Relaxed structures: Pnma IrSi(101) on P63/mmc V2AlC(0001)

3 cells of IrSi(101) on 12 of V2AlC(0001), with [10-1] along [1-210]; the film is strained by +3.6% and +2.4% in the plane and −2.3% along its normal. The learned potential PET-MAD placed the film on the substrate, for up to three pairs of terminations. DFT then relaxed up to 6 Å on each side of the interface, with the rest of the substrate held and the rest of the film rigid, and the same atoms of each slab alone.

The interface (24 Al, 24 C, 36 Ir, 36 Si and 48 V atoms), relaxed in r2SCAN+rVV10:
168
Lattice="-4.3196 -7.4818 0 8.6392 -4.9878 0 0 0 38.4" pbc="T T F"
Al 1.441 -10.803 7.364
Al 4.321 -10.803 7.364
Al -2.878 -8.309 7.364
Al 0.002 -8.309 7.364
Al 2.881 -8.309 7.364
Al 5.761 -8.309 7.364
Al -1.438 -5.815 7.364
Al 1.441 -5.815 7.364
Al 4.321 -5.815 7.364
Al 7.201 -5.815 7.364
Al 0.002 -3.321 7.364
Al 2.881 -3.321 7.364
V 2.881 -11.636 9.568
V -1.439 -9.143 9.568
V 1.441 -9.143 9.568
V 4.32 -9.143 9.568
V -2.879 -6.649 9.568
V 0.001 -6.649 9.568
V 2.881 -6.649 9.568
V 5.76 -6.649 9.568
V -1.439 -4.155 9.568
V 1.441 -4.155 9.568
V 4.32 -4.155 9.568
V 0.001 -1.661 9.568
C 4.32 -12.466 10.692
C 0 -9.972 10.692
C 2.88 -9.972 10.692
C 5.76 -9.972 10.692
C -1.44 -7.478 10.692
C 1.44 -7.478 10.692
C 4.32 -7.478 10.692
C 7.199 -7.478 10.692
C 0 -4.984 10.692
C 2.88 -4.984 10.692
C 5.76 -4.984 10.692
C 1.44 -2.49 10.692
V 1.44 -10.804 11.824
V 4.32 -10.804 11.824
V -2.879 -8.31 11.824
V 0 -8.31 11.824
V 2.88 -8.31 11.824
V 5.76 -8.31 11.824
V -1.439 -5.816 11.824
V 1.44 -5.816 11.824
V 4.32 -5.816 11.824
V 7.2 -5.817 11.824
V 0 -3.323 11.824
V 2.88 -3.323 11.824
Al 1.44 -9.144 13.972
Al 4.32 -9.144 13.972
Al -2.88 -6.651 13.972
Al 0 -6.651 13.972
Al 2.88 -6.651 13.972
Al 5.76 -6.651 13.972
Al -1.44 -4.157 13.972
Al 1.44 -4.157 13.972
Al 4.32 -4.157 13.972
Al 7.199 -4.157 13.972
Al 0 -1.663 13.972
Al 2.88 -1.663 13.972
V 1.481 -10.799 16.09
V -0.019 -8.272 16.12
V 2.883 -8.322 16.123
V 5.778 -8.349 16.141
V 1.438 -5.817 16.105
V 4.33 -5.842 16.078
V 2.879 -3.288 16.058
V 4.318 -10.832 16.194
V -2.876 -8.281 16.188
V -1.448 -5.832 16.168
V 7.243 -5.829 16.157
V -0.011 -3.338 16.153
C 2.926 -4.991 17.146
C 0.008 -9.928 17.153
C 1.467 -7.467 17.208
C 4.303 -7.501 17.209
C 5.769 -4.978 17.183
C 1.457 -2.486 17.221
C 2.879 -9.99 17.302
C 5.739 -9.979 17.298
C -1.422 -7.485 17.343
C 0 -4.998 17.299
C -1.45 -2.534 17.295
C 0.015 -0.01 17.364
V 4.336 -4.078 18.185
V 1.415 -9.14 18.301
V 5.709 -6.616 18.262
V 1.554 -4.186 18.274
V 4.297 -9.104 18.387
V 0.09 -6.655 18.385
V 2.884 -6.645 18.404
V -1.467 -4.246 18.448
V 0.001 -1.717 18.41
V 2.9 -1.716 18.429
V -2.832 -6.641 18.509
V 7.168 -4.204 18.454
Si 6.957 -6.203 20.238
Si 3.757 -5.034 20.231
Si 1.168 -2.91 20.24
Si 2.118 -7.904 20.467
Si -1.054 -6.057 20.515
Ir 0.911 -10.162 20.588
Si 5.264 -9.646 20.62
Ir -2.423 -8.107 20.626
Ir 4.733 -7.319 20.594
Ir 1.293 -5.389 20.574
Ir 3.753 -11.564 20.759
Ir -1.127 -3.525 20.963
Ir 3.209 -9.086 22.345
Ir 0.394 -7.516 22.284
Si 3.556 -2.161 22.377
Ir 6.777 -6.071 22.526
Ir -2.413 -5.847 22.49
Ir 3.998 -4.596 22.479
Si 6.299 -3.739 22.526
Ir 1.312 -2.962 22.518
Si 0.522 -0.621 22.641
Si 4.436 -7.097 23.046
Si 1.601 -5.443 23.024
Si -1.28 -3.74 23.322
Si 4.887 -9.581 24.042
Si 2.023 -7.931 24.043
Si -0.729 -6.321 24.085
Si 7.418 -5.251 24.68
Si 4.515 -3.659 24.656
Si 1.7 -1.991 24.66
Ir 2.497 -10.366 24.767
Ir -0.293 -8.758 24.756
Ir 6.033 -7.452 24.785
Ir -3.194 -7.14 24.781
Ir 3.233 -5.879 24.762
Ir 0.49 -4.261 24.792
Ir 5.7 -4.957 26.44
Ir 2.82 -3.294 26.44
Ir -0.059 -1.631 26.44
Ir 4.975 -9.527 26.465
Ir 2.095 -7.864 26.465
Ir -0.785 -6.202 26.465
Si 4.409 -7.186 26.596
Si 1.53 -5.523 26.596
Si -1.35 -3.861 26.596
Si 2.57 -10.378 27.168
Si -0.31 -8.716 27.168
Si -3.19 -7.053 27.168
Si 7.353 -5.423 28.12
Si 4.473 -3.76 28.12
Si 1.593 -2.098 28.12
Si 5.492 -8.637 28.726
Si 2.612 -6.974 28.726
Ir 4.962 -6.218 28.717
Si -0.267 -5.312 28.726
Ir 2.082 -4.555 28.717
Ir -0.798 -2.892 28.717
Ir 4.233 -10.819 28.82
Ir 1.353 -9.156 28.82
Ir -1.527 -7.493 28.82
Ir 3.78 -8.279 30.336
Ir 0.9 -6.616 30.336
Ir -1.98 -4.953 30.336
Ir 7.351 -5.42 30.479
Ir 4.471 -3.757 30.479
Ir 1.591 -2.095 30.479
Si 2.549 -10.413 30.583
Si -0.33 -8.75 30.583
Si -3.21 -7.088 30.583
Si 4.973 -6.222 31.049
Si 2.094 -4.559 31.049
Si -0.786 -2.897 31.049

The strained slab of Pnma IrSi(101) alone (36 Ir and 36 Si atoms), relaxed in r2SCAN+rVV10:
72
Lattice="-4.3196 -7.4818 0 8.6392 -4.9878 0 0 0 24" pbc="T T F"
Si 4.443 -4.735 6.521
Si 6.863 -6.22 6.559
Si 2.163 -7.929 6.907
Si 2.692 -3.098 6.867
Si 4.864 -9.517 7.01
Ir -1.637 -3.613 7.127
Ir 0.865 -9.998 7.207
Ir 4.49 -7.036 7.15
Si -0.54 -5.931 7.19
Ir 1.943 -5.507 7.173
Ir 3.651 -11.616 7.296
Ir -1.709 -8.223 7.401
Ir 3.262 -9.069 8.82
Ir 0.617 -7.472 8.816
Ir -2.481 -5.788 8.757
Ir 1.219 -2.892 8.775
Si 0.665 -0.49 8.816
Ir 6.954 -6.239 8.91
Ir 4 -4.451 8.911
Si -0.712 -9.562 9.042
Si 6.351 -3.814 8.965
Si -1.241 -3.702 9.431
Si 4.559 -7.009 9.528
Si 1.667 -5.375 9.512
Si -0.767 -6.247 10.411
Si 4.988 -9.552 10.452
Si 2.167 -7.843 10.527
Si 7.491 -5.286 11.025
Si 1.666 -1.993 10.983
Ir -3.133 -7.11 11.129
Ir 0.388 -4.161 11.118
Si 4.601 -3.586 11.077
Ir 2.607 -10.4 11.162
Ir -0.335 -8.673 11.182
Ir 6.222 -7.535 11.189
Ir 3.317 -5.796 11.201
Ir 5.758 -4.925 12.832
Ir 2.878 -3.263 12.832
Ir -0.001 -1.6 12.832
Ir 5.033 -9.495 12.857
Ir 2.153 -7.833 12.857
Ir -0.726 -6.17 12.857
Si 4.468 -7.154 12.988
Si 1.588 -5.492 12.988
Si -1.292 -3.829 12.988
Si 2.628 -10.347 13.56
Si -0.252 -8.684 13.56
Si -3.131 -7.021 13.56
Si 7.411 -5.391 14.512
Si 4.531 -3.729 14.512
Si 1.651 -2.066 14.512
Si 5.551 -8.605 15.117
Si 2.671 -6.943 15.117
Ir 5.02 -6.186 15.109
Si -0.209 -5.28 15.117
Ir 2.14 -4.524 15.109
Ir -0.74 -2.861 15.109
Ir 4.291 -10.787 15.212
Ir 1.411 -9.124 15.212
Ir -1.468 -7.462 15.212
Ir 3.838 -8.247 16.728
Ir 0.958 -6.584 16.728
Ir -1.922 -4.922 16.728
Ir 7.409 -5.388 16.871
Ir 4.529 -3.726 16.871
Ir 1.649 -2.063 16.871
Si 2.608 -10.381 16.975
Si -0.272 -8.719 16.975
Si -3.152 -7.056 16.975
Si 5.032 -6.191 17.441
Si 2.152 -4.528 17.441
Si -0.728 -2.865 17.441
